Relaxed structures: Fm-3m Co2FeSi(110) on Fm-3m Pd(110)

1 cell of Co2FeSi(110) on 2 of Pd(110), with [1-10] along [001]; the film is strained by −1.4% and −1.4% in the plane and +1.5% along its normal. The learned potential PET-MAD placed the film on the substrate, for up to three pairs of terminations. DFT then relaxed up to 6 Å on each side of the interface, with the rest of the substrate held and the rest of the film rigid, and the same atoms of each slab alone.

The interface (12 Co, 6 Fe, 18 Pd and 6 Si atoms), relaxed in r2SCAN+rVV10:
42
Lattice="0 3.8972 0 -5.5115 0 0 0 0 36" pbc="T T F"
Pd -5.504 0 6.568
Pd -2.748 0 6.568
Pd -4.127 1.949 7.837
Pd -1.371 1.949 7.837
Pd -5.505 0.002 9.25
Pd -2.749 0.002 9.25
Pd -4.133 1.95 10.622
Pd -1.377 1.95 10.622
Pd -2.756 0 11.97
Pd 0 0 11.97
Pd -4.131 1.948 13.372
Pd -1.375 1.949 13.361
Pd -5.505 0 14.735
Pd -2.755 3.897 14.736
Pd -1.374 1.948 16.107
Pd -4.13 1.948 16.152
Pd -2.731 3.896 17.476
Pd -0.017 3.897 17.476
Co -2.745 1.948 19.417
Co -0.001 1.948 19.417
Si -1.373 3.896 19.448
Fe -4.129 3.896 19.488
Si -4.129 1.947 21.363
Fe -1.373 1.947 21.354
Co -5.508 3.896 21.441
Co -2.749 3.896 21.441
Co -5.508 1.948 23.39
Co -2.749 1.947 23.39
Fe -4.129 3.896 23.401
Si -1.373 3.896 23.401
Si -4.129 1.948 25.378
Fe -1.373 1.948 25.378
Co -5.507 3.896 25.378
Co -2.751 3.896 25.378
Co -5.507 1.948 27.383
Co -2.751 1.948 27.383
Fe -4.129 3.896 27.383
Si -1.373 3.896 27.383
Si -4.129 1.948 29.388
Fe -1.373 1.948 29.388
Co -5.507 3.896 29.388
Co -2.751 3.896 29.388

The strained slab of Fm-3m Co2FeSi(110) alone (12 Co, 6 Fe and 6 Si atoms), relaxed in r2SCAN+rVV10:
24
Lattice="0 3.8972 0 -5.5115 0 0 0 0 23.04" pbc="T T F"
Fe -4.127 3.894 6.524
Si -1.371 3.894 6.518
Co -2.703 1.946 6.644
Co -0.039 1.946 6.644
Si -4.127 1.946 8.501
Fe -1.371 1.946 8.56
Co -5.494 3.894 8.568
Co -2.76 3.894 8.568
Fe -4.127 3.895 10.532
Si -1.371 3.894 10.534
Co -5.501 1.946 10.551
Co -2.753 1.946 10.551
Si -4.127 1.946 12.522
Fe -1.371 1.946 12.522
Co -5.505 3.895 12.522
Co -2.749 3.895 12.522
Co -5.505 1.946 14.527
Co -2.749 1.946 14.527
Fe -4.127 3.895 14.527
Si -1.371 3.895 14.527
Si -4.127 1.946 16.532
Fe -1.371 1.946 16.532
Co -5.505 3.895 16.532
Co -2.749 3.895 16.532
